Relaxed structures from a DFT study of these cases, among others:
- the reaction In* + 3 F* + 3 CH4(g) → In vacancy + In(CH3)3(g) + 3 HF(g) at a top In atom (originally bonded to 3 O and 3 F) on fluorinated bixbyite In2O3(111), with 3.4 F per nm²
- the reaction In* + 3 F* → In vacancy + InF3(g) at a top In atom (originally bonded to 3 O and 3 F) on fluorinated bixbyite In2O3(111), with 3.4 F per nm²
- the reaction In(CH3)3* → In vacancy + In(CH3)3(g) at a top In atom (originally bonded to 3 O and 3 F) on fluorinated bixbyite In2O3(111), with 3.4 F per nm²
- the reaction In(CH3)2* + F* + CH4(g) → In(CH3)3* + HF(g) at a top In atom (originally bonded to 3 O and 3 F) on fluorinated bixbyite In2O3(111), with 3.4 F per nm²
- gaseous In(CH3)3
- a top In atom (originally bonded to 3 O and 3 F) carrying 2 CH3 (the surface has 2 F fewer) on fluorinated bixbyite In2O3(111), with 3.4 F per nm²
- the reaction In* + 3 F* + 3 Al(CH3)3(g) → In vacancy + In(CH3)3(g) + 3 AlF(CH3)2(g) at a top In atom (originally bonded to 3 O and 3 F) on fluorinated bixbyite In2O3(111), with 3.4 F per nm²
- a top In atom (originally bonded to 3 O and 3 F) carrying 3 CH3 (the surface has 3 F fewer) on fluorinated bixbyite In2O3(111), with 3.4 F per nm²

They can include metastable forms and reference structures, such as a clean host or a free molecule. Learned potentials proposed many of the starting structures, and made any amorphous part.

A slab (C3F9H9In48O66), relaxed in r2SCAN+rVV10 with the first 43 atoms held:
135
Lattice="14.3236 0 0 -7.1618 12.4046 0 0 0 27.5" pbc="T T F"
F 4.151 0.143 6.001
F 12.12 3.526 6
F 5.206 8.733 6
F -0.077 6.39 6.285
F 1.662 9.144 6.285
F -1.592 9.274 6.285
O 3.451 6.006 6.653
O -3.689 6.41 6.653
O 0.23 12.391 6.653
O 8.844 3.03 6.839
O 5.36 3.228 6.839
O 7.274 6.145 6.839
O 10.521 0.148 6.889
O 2.026 3.216 6.889
O 8.93 9.039 6.889
In -1.907 5.341 7.19
In 3.485 8.084 7.189
In -1.586 11.382 7.19
In 3.672 1.929 7.34
In 7.034 1.99 7.258
In 10.812 2.217 7.339
In 9.079 5.097 7.258
In 5.366 5.315 7.258
In 6.993 8.256 7.339
In -0.003 8.269 7.433
In 1.715 5.209 7.535
In -3.512 8.311 7.535
In 1.789 11.287 7.535
In 0.351 2.24 7.654
In -5.401 10.977 7.653
In 5.042 11.591 7.654
O 1.878 0.639 7.798
O 12.827 1.309 7.797
O 6.772 10.455 7.797
O -0.246 4.362 8.107
O 3.502 10.012 8.106
O -3.265 10.432 8.107
O 5.278 0.785 8.201
O 11.001 4.179 8.202
O 5.2 7.438 8.201
O -1.668 7.31 8.318
O 1.661 7.307 8.317
O -0.001 10.191 8.318
O 7.327 2.241 9.346
O 5.466 4.962 9.355
O 8.725 5.216 9.362
O 3.492 2.357 9.533
O 10.536 1.834 9.564
O 7.452 8.215 9.571
O 1.944 4.888 9.712
O -3.907 8.265 9.723
O 1.956 11.652 9.722
O 0.303 2.047 9.809
O -5.556 11.132 9.821
O 5.227 11.653 9.813
In 12.575 1.355 10.132
In 2.054 0.871 10.219
In 5.383 1.32 10.194
In 10.454 4.014 10.18
In 5.579 7.067 10.216
In 6.86 10.216 10.171
In 0.027 4.139 10.307
In -3.574 10.337 10.288
In 3.562 10.325 10.285
In 7.17 4.134 10.387
In 8.758 1.183 10.54
In 3.824 4.217 10.496
In 1.79 6.922 10.472
In -2.06 7.378 10.456
In 0.268 10.483 10.45
In 8.897 7.016 10.559
O -1.93 3.479 10.84
O -0.304 6.253 10.812
O 1.854 9.028 10.782
O -1.566 9.485 10.79
O 5.117 9.019 10.891
O -3.212 12.337 10.913
O 6.867 0.06 11.086
O 10.806 5.913 11.111
O 3.768 6.417 11.141
O 5.62 3.054 11.41
O 8.888 3.245 11.429
O 7.07 6.071 11.427
O 12.648 1.079 12.216
O 7.047 10.439 12.246
O 1.811 1.093 12.269
O -3.88 10.122 12.421
O 0.245 3.914 12.539
O 3.325 4.089 12.503
O 3.577 10.682 12.474
O 9.049 0.692 12.679
O 9.154 7.518 12.71
O 1.479 6.994 12.812
O -1.914 7.587 12.928
In 2.091 9.089 12.943
In -1.792 9.668 12.94
O 0.363 10.258 12.91
In -1.738 3.065 12.951
In -0.326 6.008 12.992
In 5.346 9.444 13.07
In -3.783 12.356 13.119
In 7.073 0.078 13.207
In 11.045 0.249 13.204
In 10.671 6.137 13.224
In 3.496 6.068 13.343
In 8.578 9.507 13.26
In 1.92 2.861 13.476
In 8.928 2.906 13.519
In 5.202 3.2 13.491
In 7.283 6.323 13.525
O 3.779 8.165 13.74
O -1.886 11.589 13.747
O -1.996 4.997 13.775
O 7.014 2.112 13.917
O 8.946 5.01 13.898
O 5.475 5.268 13.897
H 0.205 1.153 14.049
O 10.88 2.275 13.971
O 6.91 8.332 14.031
O 3.752 1.844 14.098
F -5.142 11.191 14.433
F 5.091 11.462 14.542
F 2.179 4.871 14.644
C 0.383 1.608 15.027
H -0.118 2.535 15.304
H 1.356 1.431 15.485
H 7.117 9.855 16.135
In 13.475 0.029 16.218
H 11.366 1.774 16.321
C 7.348 10.655 16.842
H -5.9 10.814 16.858
C 11.765 1.065 17.047
H 10.99 0.348 17.322
H 7.004 10.348 17.831
H 12.06 1.61 17.946

A slab (C3F9H9In48O66), relaxed in r2SCAN+rVV10 with the first 43 atoms held:
135
Lattice="14.3236 0 0 -7.1618 12.4046 0 0 0 27.5" pbc="T T F"
F 4.151 0.143 6.001
F 12.12 3.526 6
F 5.206 8.733 6
F -0.077 6.39 6.285
F 1.662 9.144 6.285
F -1.592 9.274 6.285
O 3.451 6.006 6.653
O -3.689 6.41 6.653
O 0.23 12.391 6.653
O 8.844 3.03 6.839
O 5.36 3.228 6.839
O 7.274 6.145 6.839
O 10.521 0.148 6.889
O 2.026 3.216 6.889
O 8.93 9.039 6.889
In -1.907 5.341 7.19
In 3.485 8.084 7.189
In -1.586 11.382 7.19
In 3.672 1.929 7.34
In 7.034 1.99 7.258
In 10.812 2.217 7.339
In 9.079 5.097 7.258
In 5.366 5.315 7.258
In 6.993 8.256 7.339
In -0.003 8.269 7.433
In 1.715 5.209 7.535
In -3.512 8.311 7.535
In 1.789 11.287 7.535
In 0.351 2.24 7.654
In -5.401 10.977 7.653
In 5.042 11.591 7.654
O 1.878 0.639 7.798
O 12.827 1.309 7.797
O 6.772 10.455 7.797
O -0.246 4.362 8.107
O 3.502 10.012 8.106
O -3.265 10.432 8.107
O 5.278 0.785 8.201
O 11.001 4.179 8.202
O 5.2 7.438 8.201
O -1.668 7.31 8.318
O 1.661 7.307 8.317
O -0.001 10.191 8.318
O 5.407 4.934 9.35
O 7.294 2.243 9.36
O 8.7 5.193 9.352
O 7.444 8.203 9.54
O 10.533 1.839 9.574
O 3.474 2.358 9.552
O 1.95 4.884 9.726
O -3.901 8.26 9.696
O 1.968 11.643 9.743
O 0.303 2.051 9.81
O -5.547 11.114 9.807
O 5.26 11.648 9.835
In 12.576 1.362 10.149
In 2.051 0.838 10.17
In 5.369 1.317 10.197
In 10.447 4.048 10.195
In 5.597 7.053 10.184
In 6.907 10.196 10.22
In 0.02 4.145 10.304
In -3.565 10.316 10.286
In 3.593 10.338 10.304
In 7.124 4.126 10.384
In 1.785 6.931 10.448
In 8.755 1.193 10.542
In 8.895 6.991 10.491
In -2.066 7.379 10.468
In 0.276 10.486 10.461
In 3.781 4.196 10.569
O -1.935 3.493 10.821
O -0.259 6.28 10.793
O 1.892 9.02 10.817
O -1.552 9.504 10.778
O 5.134 9.002 10.898
O -3.209 12.323 10.888
O 6.869 0.075 11.088
O 3.767 6.412 11.107
O 10.818 5.926 11.15
O 5.513 3.079 11.431
O 8.857 3.254 11.42
O 6.976 6.011 11.414
O 1.77 0.965 12.213
O 12.637 1.14 12.247
O 7.182 10.318 12.303
O -3.851 10.108 12.409
O 0.216 3.943 12.529
O 8.995 7.477 12.5
O 3.675 10.694 12.532
O 9.042 0.705 12.678
O 3.175 4.176 12.707
O -1.847 7.612 12.807
In -1.807 3.16 12.946
O 0.396 10.266 12.908
In -0.35 6.042 12.955
O 1.53 6.961 12.953
In 2.123 9.112 12.966
In 5.452 9.391 13.042
In -1.789 9.667 12.955
In -3.783 12.273 13.079
In 7.076 0.094 13.207
In 11.025 0.303 13.209
In 3.648 6.188 13.22
In 10.637 6.374 13.344
In 1.82 2.665 13.4
In 8.729 9.352 13.443
In 8.913 2.982 13.516
In 5.173 3.188 13.523
In 7.306 6.32 13.496
O -2.032 5.086 13.779
O 3.834 8.206 13.755
O -1.86 11.584 13.756
O 7.008 2.142 13.907
O 8.95 5.057 13.921
O 5.466 5.264 13.91
O 3.748 1.782 14.004
O 10.847 2.332 13.985
O 6.919 8.282 14.136
H 0.003 1.131 14.386
F -5.105 11.191 14.461
F -4.072 8.106 14.636
F 4.886 11.803 14.843
C 0.504 1.863 15.034
H -0.143 2.609 15.492
H 1.218 1.413 15.726
H 6.931 10.06 16.198
H 11.557 2.235 16.256
In 13.28 0.194 16.457
H -5.99 11.063 16.617
C 7.289 10.865 16.843
C 11.974 1.739 17.135
H 11.165 1.306 17.725
H 12.515 2.458 17.749
H 7.176 10.567 17.885

A slab (C3F9H9In48O66), relaxed in r2SCAN+rVV10 with the first 43 atoms held:
135
Lattice="14.3236 0 0 -7.1618 12.4046 0 0 0 27.5" pbc="T T F"
F 4.151 0.143 6.001
F 12.12 3.526 6
F 5.206 8.733 6
F -0.077 6.39 6.285
F 1.662 9.144 6.285
F -1.592 9.274 6.285
O 3.451 6.006 6.653
O -3.689 6.41 6.653
O 0.23 12.391 6.653
O 8.844 3.03 6.839
O 5.36 3.228 6.839
O 7.274 6.145 6.839
O 10.521 0.148 6.889
O 2.026 3.216 6.889
O 8.93 9.039 6.889
In -1.907 5.341 7.19
In 3.485 8.084 7.189
In -1.586 11.382 7.19
In 3.672 1.929 7.34
In 7.034 1.99 7.258
In 10.812 2.217 7.339
In 9.079 5.097 7.258
In 5.366 5.315 7.258
In 6.993 8.256 7.339
In -0.003 8.269 7.433
In 1.715 5.209 7.535
In -3.512 8.311 7.535
In 1.789 11.287 7.535
In 0.351 2.24 7.654
In -5.401 10.977 7.653
In 5.042 11.591 7.654
O 1.878 0.639 7.798
O 12.827 1.309 7.797
O 6.772 10.455 7.797
O -0.246 4.362 8.107
O 3.502 10.012 8.106
O -3.265 10.432 8.107
O 5.278 0.785 8.201
O 11.001 4.179 8.202
O 5.2 7.438 8.201
O -1.668 7.31 8.318
O 1.661 7.307 8.317
O -0.001 10.191 8.318
O 7.338 2.232 9.345
O 5.5 4.968 9.347
O 8.741 5.211 9.363
O 3.493 2.357 9.541
O 10.537 1.836 9.555
O 7.462 8.22 9.571
O 1.939 4.881 9.712
O -3.906 8.277 9.732
O 1.946 11.652 9.713
O 0.303 2.041 9.811
O -5.555 11.14 9.827
O 5.223 11.647 9.801
In 12.563 1.348 10.142
In 2.043 0.874 10.219
In 5.394 1.322 10.192
In 10.488 4.002 10.195
In 5.596 7.089 10.22
In 6.851 10.221 10.175
In 0.007 4.134 10.305
In -3.583 10.343 10.297
In 3.555 10.314 10.278
In 7.197 4.129 10.387
In 3.849 4.241 10.442
In 0.26 10.485 10.448
In 8.77 1.178 10.546
In 1.784 6.918 10.465
In -2.057 7.386 10.458
In 8.906 7.007 10.553
O -0.307 6.252 10.811
O 1.82 9.017 10.77
O -1.589 9.502 10.805
O -1.914 3.455 10.904
O 5.128 9.033 10.907
O -3.228 12.353 10.922
O 6.858 0.054 11.092
O 10.82 5.915 11.1
O 3.772 6.445 11.106
O 5.647 3.048 11.4
O 8.909 3.24 11.434
O 7.079 6.069 11.426
O 12.603 1.025 12.195
O 7.058 10.459 12.244
O 1.786 1.103 12.301
O 3.502 10.671 12.413
O 0.297 3.91 12.525
O 3.421 4.148 12.452
O -3.902 10.167 12.471
O 9.047 0.688 12.683
O 9.179 7.507 12.702
O 1.49 6.975 12.818
O -1.914 7.586 12.934
In 2.081 9.085 12.931
O 0.344 10.25 12.925
In -0.323 5.997 12.986
In -1.794 9.67 12.957
In -1.65 2.963 13.063
In 5.332 9.51 13.115
In -3.765 12.381 13.105
In 7.081 0.076 13.21
In 11.041 0.197 13.241
In 10.693 6.103 13.214
In 8.561 9.482 13.233
In 2.007 2.937 13.339
In 3.539 6.105 13.316
In 8.964 2.883 13.526
In 5.257 3.23 13.479
In 7.309 6.328 13.522
O 3.78 8.176 13.735
O -1.969 4.962 13.755
O -1.893 11.606 13.756
O 7.026 2.115 13.924
O 8.964 4.999 13.891
O 5.499 5.289 13.91
H 0.03 1.2 13.956
O 10.886 2.22 14.024
O 6.918 8.336 14.018
O 3.748 1.891 14.053
F -5.224 11.241 14.493
F 4.989 11.268 14.458
F 2.206 4.778 14.6
C -0.109 1.604 14.965
H 0.412 2.539 15.211
H 13.168 1.665 15.277
H 6.785 9.948 16.12
In -6.3 12.375 16.215
H 3.259 1.305 16.374
C 6.802 10.731 16.881
H 5.775 11.053 17.048
C 2.708 0.69 17.087
H -3.829 12.25 17.384
H 7.206 10.312 17.804
H 2.49 1.284 17.976

A slab (C3F9H9In48O66), relaxed in r2SCAN+rVV10 with the first 43 atoms held:
135
Lattice="14.3236 0 0 -7.1618 12.4046 0 0 0 27.5" pbc="T T F"
F 4.151 0.143 6.001
F 12.12 3.526 6
F 5.206 8.733 6
F -0.077 6.39 6.285
F 1.662 9.144 6.285
F -1.592 9.274 6.285
O 3.451 6.006 6.653
O -3.689 6.41 6.653
O 0.23 12.391 6.653
O 8.844 3.03 6.839
O 5.36 3.228 6.839
O 7.274 6.145 6.839
O 10.521 0.148 6.889
O 2.026 3.216 6.889
O 8.93 9.039 6.889
In -1.907 5.341 7.19
In 3.485 8.084 7.189
In -1.586 11.382 7.19
In 3.672 1.929 7.34
In 7.034 1.99 7.258
In 10.812 2.217 7.339
In 9.079 5.097 7.258
In 5.366 5.315 7.258
In 6.993 8.256 7.339
In -0.003 8.269 7.433
In 1.715 5.209 7.535
In -3.512 8.311 7.535
In 1.789 11.287 7.535
In 0.351 2.24 7.654
In -5.401 10.977 7.653
In 5.042 11.591 7.654
O 1.878 0.639 7.798
O 12.827 1.309 7.797
O 6.772 10.455 7.797
O -0.246 4.362 8.107
O 3.502 10.012 8.106
O -3.265 10.432 8.107
O 5.278 0.785 8.201
O 11.001 4.179 8.202
O 5.2 7.438 8.201
O -1.668 7.31 8.318
O 1.661 7.307 8.317
O -0.001 10.191 8.318
O 5.406 4.933 9.35
O 7.294 2.242 9.361
O 8.7 5.193 9.352
O 7.444 8.203 9.54
O 10.533 1.839 9.574
O 3.474 2.358 9.552
O 1.95 4.884 9.726
O -3.901 8.261 9.696
O 1.968 11.643 9.743
O 0.303 2.05 9.81
O -5.547 11.114 9.807
O 5.26 11.648 9.835
In 2.051 0.839 10.171
In 5.369 1.317 10.197
In 12.575 1.362 10.15
In 10.447 4.048 10.195
In 5.597 7.052 10.184
In 6.907 10.196 10.22
In 0.02 4.145 10.303
In -3.565 10.316 10.285
In 3.593 10.338 10.304
In 7.123 4.125 10.385
In 1.785 6.931 10.448
In 8.756 1.194 10.543
In 8.895 6.991 10.49
In -2.066 7.38 10.468
In 0.276 10.486 10.461
In 3.78 4.196 10.569
O -1.936 3.493 10.82
O -0.26 6.28 10.791
O 1.892 9.02 10.817
O -1.552 9.505 10.777
O 5.134 9.001 10.898
O -3.209 12.324 10.888
O 6.87 0.076 11.088
O 10.817 5.926 11.15
O 3.767 6.411 11.107
O 5.513 3.079 11.432
O 8.857 3.254 11.421
O 6.976 6.011 11.414
O 1.77 0.965 12.214
O 12.636 1.14 12.248
O 7.181 10.318 12.303
O -3.851 10.108 12.408
O 0.216 3.943 12.528
O 8.995 7.477 12.5
O 3.676 10.693 12.533
O 9.042 0.704 12.679
O 3.173 4.175 12.708
O -1.847 7.613 12.805
In -1.808 3.161 12.945
O 1.53 6.961 12.95
O 0.397 10.266 12.908
In -0.349 6.043 12.953
In 2.124 9.113 12.966
In 5.452 9.389 13.041
In -1.79 9.667 12.954
In -3.783 12.274 13.08
In 7.076 0.094 13.207
In 11.026 0.303 13.211
In 3.648 6.186 13.22
In 10.636 6.376 13.344
In 1.817 2.664 13.402
In 8.729 9.352 13.442
In 8.914 2.981 13.519
In 5.172 3.187 13.524
In 7.306 6.319 13.495
O -2.032 5.088 13.775
O 3.834 8.205 13.755
O -1.86 11.584 13.756
O 7.008 2.142 13.907
O 8.95 5.057 13.92
O 5.466 5.263 13.911
O 3.746 1.782 14.006
O 10.848 2.333 13.988
O 6.919 8.28 14.136
H 0.039 1.093 14.4
F -5.105 11.189 14.46
F -4.071 8.107 14.636
F 4.881 11.803 14.849
C 0.492 1.868 15.033
H -0.201 2.601 15.444
H 1.194 1.473 15.769
H 6.955 10.045 16.176
H 11.531 2.188 16.284
In 13.279 0.169 16.466
H -5.979 11.055 16.621
C 7.299 10.845 16.835
C 11.979 1.712 17.158
H 12.534 2.447 17.739
H 11.194 1.284 17.783
H 7.179 10.533 17.872

A slab (C3F9H9In48O66), relaxed in r2SCAN+rVV10 with the first 43 atoms held:
135
Lattice="14.3236 0 0 -7.1618 12.4046 0 0 0 27.5" pbc="T T F"
F 4.151 0.143 6.001
F 12.12 3.526 6
F 5.206 8.733 6
F -0.077 6.39 6.285
F 1.662 9.144 6.285
F -1.592 9.274 6.285
O 3.451 6.006 6.653
O -3.689 6.41 6.653
O 0.23 12.391 6.653
O 8.844 3.03 6.839
O 5.36 3.228 6.839
O 7.274 6.145 6.839
O 10.521 0.148 6.889
O 2.026 3.216 6.889
O 8.93 9.039 6.889
In -1.907 5.341 7.19
In 3.485 8.084 7.189
In -1.586 11.382 7.19
In 3.672 1.929 7.34
In 7.034 1.99 7.258
In 10.812 2.217 7.339
In 9.079 5.097 7.258
In 5.366 5.315 7.258
In 6.993 8.256 7.339
In -0.003 8.269 7.433
In 1.715 5.209 7.535
In -3.512 8.311 7.535
In 1.789 11.287 7.535
In 0.351 2.24 7.654
In -5.401 10.977 7.653
In 5.042 11.591 7.654
O 1.878 0.639 7.798
O 12.827 1.309 7.797
O 6.772 10.455 7.797
O -0.246 4.362 8.107
O 3.502 10.012 8.106
O -3.265 10.432 8.107
O 5.278 0.785 8.201
O 11.001 4.179 8.202
O 5.2 7.438 8.201
O -1.668 7.31 8.318
O 1.661 7.307 8.317
O -0.001 10.191 8.318
O 7.303 2.243 9.369
O 5.443 4.955 9.362
O 8.728 5.214 9.359
O 7.472 8.192 9.546
O 10.529 1.842 9.562
O 3.469 2.361 9.566
O 1.945 4.883 9.719
O -3.902 8.267 9.72
O 1.953 11.656 9.719
O 0.271 2.019 9.83
O -5.539 11.112 9.796
O 5.243 11.654 9.816
In 6.872 10.196 10.143
In 2.036 0.832 10.171
In 5.377 1.323 10.203
In 10.483 3.999 10.192
In 5.618 7.079 10.196
In 12.525 1.323 10.257
In -0.014 4.137 10.277
In -3.562 10.338 10.282
In 3.571 10.338 10.301
In 7.152 4.142 10.378
In 1.783 6.922 10.448
In -2.057 7.402 10.45
In 0.279 10.491 10.449
In 8.775 1.189 10.56
In 3.795 4.217 10.552
In 8.917 7.002 10.551
O -0.288 6.294 10.783
O 1.843 9.003 10.783
O -1.557 9.501 10.781
O -1.923 3.439 10.929
O 5.129 9.014 10.889
O -3.222 12.344 10.914
O 6.864 0.066 11.091
O 10.844 5.904 11.092
O 3.786 6.412 11.089
O 5.525 3.093 11.434
O 8.868 3.298 11.42
O 7.069 6.069 11.43
O 1.713 0.919 12.231
O 7.149 10.38 12.177
O 12.323 1.071 12.35
O 0.323 4 12.411
O -3.847 10.107 12.411
O 3.524 10.67 12.43
O 9.043 0.817 12.685
O 3.224 4.208 12.708
O 9.207 7.489 12.688
In -0.32 6.04 12.935
O 1.541 6.964 12.908
O -1.895 7.595 12.905
In 2.118 9.109 12.939
In -1.764 9.682 12.934
O 0.374 10.267 12.906
In -1.613 2.993 13.103
In 5.413 9.518 13.085
In -3.805 12.28 13.119
In 7.103 0.092 13.209
In 10.713 6.092 13.205
In 3.695 6.224 13.208
In 1.796 2.697 13.257
In 8.615 9.467 13.269
In 8.874 2.924 13.486
In 5.135 3.195 13.524
In 7.338 6.328 13.521
In 10.946 0.085 13.576
O 3.836 8.214 13.749
O -1.87 11.61 13.745
O -1.927 4.998 13.787
O 6.945 2.139 13.933
O 8.968 5.018 13.925
O 5.506 5.271 13.902
O 3.618 1.833 14.024
O 6.954 8.306 14.024
O 10.84 2.541 14.201
F 5.337 11.12 14.425
F 0.043 2.462 14.469
F -5.058 11.084 14.486
H 2.426 11.057 15.435
C 2.765 12.098 15.501
H 9.04 0.3 15.718
H 13.088 0.866 16.291
In 10.869 2.365 16.298
H 8.15 2.606 16.315
H 3.443 12.105 16.361
H 8.898 4.184 16.61
H -0.825 2.467 16.919
C 8.942 3.124 16.863
C 12.766 1.662 16.963
H 8.762 2.996 17.93
H 12.69 1.285 17.981

A slab (C3F9H9In48O66), relaxed in r2SCAN+rVV10 with the first 43 atoms held:
135
Lattice="14.3236 0 0 -7.1618 12.4046 0 0 0 27.5" pbc="T T F"
F 4.151 0.143 6.001
F 12.12 3.526 6
F 5.206 8.733 6
F -0.077 6.39 6.285
F 1.662 9.144 6.285
F -1.592 9.274 6.285
O 3.451 6.006 6.653
O -3.689 6.41 6.653
O 0.23 12.391 6.653
O 8.844 3.03 6.839
O 5.36 3.228 6.839
O 7.274 6.145 6.839
O 10.521 0.148 6.889
O 2.026 3.216 6.889
O 8.93 9.039 6.889
In -1.907 5.341 7.19
In 3.485 8.084 7.189
In -1.586 11.382 7.19
In 3.672 1.929 7.34
In 7.034 1.99 7.258
In 10.812 2.217 7.339
In 9.079 5.097 7.258
In 5.366 5.315 7.258
In 6.993 8.256 7.339
In -0.003 8.269 7.433
In 1.715 5.209 7.535
In -3.512 8.311 7.535
In 1.789 11.287 7.535
In 0.351 2.24 7.654
In -5.401 10.977 7.653
In 5.042 11.591 7.654
O 1.878 0.639 7.798
O 12.827 1.309 7.797
O 6.772 10.455 7.797
O -0.246 4.362 8.107
O 3.502 10.012 8.106
O -3.265 10.432 8.107
O 5.278 0.785 8.201
O 11.001 4.179 8.202
O 5.2 7.438 8.201
O -1.668 7.31 8.318
O 1.661 7.307 8.317
O -0.001 10.191 8.318
O 7.303 2.243 9.369
O 5.443 4.955 9.362
O 8.728 5.213 9.36
O 7.472 8.192 9.546
O 10.53 1.842 9.562
O 3.469 2.361 9.566
O 1.945 4.883 9.719
O -3.902 8.267 9.72
O 1.953 11.656 9.719
O 0.271 2.019 9.83
O -5.538 11.112 9.796
O 5.244 11.653 9.816
In 6.872 10.196 10.143
In 2.035 0.832 10.171
In 5.377 1.323 10.203
In 10.483 3.999 10.192
In 5.618 7.079 10.196
In 12.526 1.323 10.257
In -0.014 4.137 10.277
In -3.562 10.338 10.283
In 3.572 10.337 10.3
In 7.152 4.142 10.378
In 1.783 6.921 10.448
In 0.28 10.49 10.449
In -2.057 7.402 10.45
In 8.775 1.189 10.559
In 3.795 4.217 10.552
In 8.917 7.002 10.552
O -0.288 6.293 10.783
O 1.842 9.002 10.782
O -1.557 9.501 10.781
O -1.923 3.439 10.929
O 5.13 9.014 10.889
O -3.223 12.344 10.916
O 6.864 0.065 11.091
O 10.844 5.904 11.092
O 3.786 6.412 11.089
O 5.526 3.093 11.434
O 8.868 3.297 11.42
O 7.07 6.069 11.43
O 1.712 0.919 12.231
O 7.15 10.379 12.177
O 12.326 1.069 12.35
O 0.324 3.999 12.41
O -3.847 10.108 12.413
O 3.524 10.669 12.428
O 9.042 0.816 12.684
O 3.225 4.208 12.706
O 9.207 7.488 12.689
In -0.32 6.039 12.935
O 1.541 6.964 12.909
O -1.894 7.595 12.904
In 2.118 9.109 12.939
In -1.764 9.681 12.934
O 0.374 10.266 12.904
In -1.612 2.991 13.104
In 5.414 9.517 13.084
In -3.805 12.279 13.118
In 7.103 0.091 13.209
In 10.713 6.091 13.205
In 3.695 6.224 13.208
In 1.797 2.697 13.256
In 8.615 9.467 13.269
In 8.875 2.923 13.488
In 5.136 3.195 13.523
In 7.338 6.327 13.521
In 10.944 0.084 13.572
O 3.836 8.215 13.749
O -1.869 11.609 13.745
O -1.927 4.997 13.785
O 6.945 2.139 13.933
O 8.967 5.017 13.926
O 5.506 5.271 13.901
O 3.618 1.833 14.023
O 6.954 8.305 14.023
O 10.841 2.535 14.2
F 5.337 11.121 14.423
F 0.042 2.458 14.468
F -5.059 11.084 14.487
H 2.446 11.026 15.408
C 2.758 12.074 15.492
H 9.017 0.252 15.708
H 13.127 0.869 16.239
In 10.872 2.322 16.294
H 8.153 2.559 16.313
H 3.424 12.083 16.362
H 8.899 4.135 16.623
C 12.772 1.616 16.949
C 8.944 3.073 16.866
H -0.837 2.436 16.975
H 12.681 1.174 17.941
H 8.764 2.935 17.931

A slab (C3F9H9In48O66), relaxed in r2SCAN+rVV10 with the first 43 atoms held:
135
Lattice="14.3236 0 0 -7.1618 12.4046 0 0 0 27.5" pbc="T T F"
F 4.151 0.143 6.001
F 12.12 3.526 6
F 5.206 8.733 6
F -0.077 6.39 6.285
F 1.662 9.144 6.285
F -1.592 9.274 6.285
O 3.451 6.006 6.653
O -3.689 6.41 6.653
O 0.23 12.391 6.653
O 8.844 3.03 6.839
O 5.36 3.228 6.839
O 7.274 6.145 6.839
O 10.521 0.148 6.889
O 2.026 3.216 6.889
O 8.93 9.039 6.889
In -1.907 5.341 7.19
In 3.485 8.084 7.189
In -1.586 11.382 7.19
In 3.672 1.929 7.34
In 7.034 1.99 7.258
In 10.812 2.217 7.339
In 9.079 5.097 7.258
In 5.366 5.315 7.258
In 6.993 8.256 7.339
In -0.003 8.269 7.433
In 1.715 5.209 7.535
In -3.512 8.311 7.535
In 1.789 11.287 7.535
In 0.351 2.24 7.654
In -5.401 10.977 7.653
In 5.042 11.591 7.654
O 1.878 0.639 7.798
O 12.827 1.309 7.797
O 6.772 10.455 7.797
O -0.246 4.362 8.107
O 3.502 10.012 8.106
O -3.265 10.432 8.107
O 5.278 0.785 8.201
O 11.001 4.179 8.202
O 5.2 7.438 8.201
O -1.668 7.31 8.318
O 1.661 7.307 8.317
O -0.001 10.191 8.318
O 7.299 2.241 9.365
O 5.443 4.952 9.361
O 8.727 5.195 9.363
O 10.535 1.835 9.567
O 3.476 2.361 9.567
O 7.465 8.206 9.562
O 1.957 4.888 9.715
O -3.904 8.263 9.716
O 1.948 11.656 9.717
O 0.31 2.041 9.807
O -5.55 11.11 9.808
O 5.237 11.652 9.807
In 2.043 0.835 10.167
In 5.379 1.33 10.197
In 12.571 1.357 10.176
In 10.489 4.005 10.212
In 5.616 7.083 10.199
In 6.86 10.21 10.175
In -0.005 4.15 10.278
In -3.571 10.328 10.279
In 3.569 10.328 10.282
In 7.155 4.13 10.391
In 1.784 6.925 10.447
In 0.27 10.497 10.446
In 8.914 6.984 10.54
In -2.066 7.388 10.464
In 8.767 1.187 10.557
In 3.799 4.221 10.555
O -0.277 6.298 10.772
O 1.841 9.012 10.784
O -1.57 9.517 10.776
O -1.913 3.453 10.906
O 5.129 9.021 10.913
O -3.213 12.335 10.898
O 6.866 0.077 11.097
O 10.825 5.907 11.131
O 3.785 6.423 11.094
O 5.524 3.09 11.435
O 8.872 3.242 11.43
O 7.047 6.048 11.423
O 1.737 0.918 12.234
O 12.648 1.049 12.236
O 7.104 10.438 12.239
O 0.344 4.002 12.405
O -3.882 10.128 12.428
O 3.521 10.707 12.409
O 9.147 7.48 12.632
O 9.052 0.708 12.714
O 3.238 4.211 12.712
O -1.876 7.603 12.841
In -0.321 6.029 12.926
O 1.541 6.968 12.905
In 2.099 9.117 12.936
In -1.767 9.677 12.928
O 0.362 10.268 12.911
In -1.584 2.988 13.119
In 5.372 9.563 13.123
In -3.777 12.298 13.077
In 7.082 0.095 13.214
In 3.688 6.236 13.211
In 8.587 9.428 13.237
In 11.071 0.233 13.271
In 1.813 2.702 13.265
In 10.699 6.149 13.289
In 8.964 2.892 13.524
In 5.163 3.204 13.527
In 7.33 6.316 13.507
O -1.884 11.598 13.74
O -1.935 4.998 13.751
O 3.815 8.244 13.751
O 6.985 2.139 13.9
O 8.961 4.995 13.899
O 5.497 5.284 13.909
O 3.65 1.828 14.016
O 10.902 2.258 14.015
O 6.913 8.312 14.014
F 0.093 2.469 14.482
F 4.981 11.257 14.482
H -3.471 8.261 14.586
F -5.061 11.033 14.574
H 9.442 7.435 15.375
C -3.982 8.036 15.526
H -3.291 7.506 16.186
H -2.79 12.102 16.523
H 7.178 9.389 16.63
In -4.505 9.997 16.561
H -1.834 10.622 16.66
C -2.727 11.133 17.021
C 7.796 9.989 17.3
H 7.406 11.006 17.324
H -2.629 11.297 18.095
H 7.741 9.567 18.304
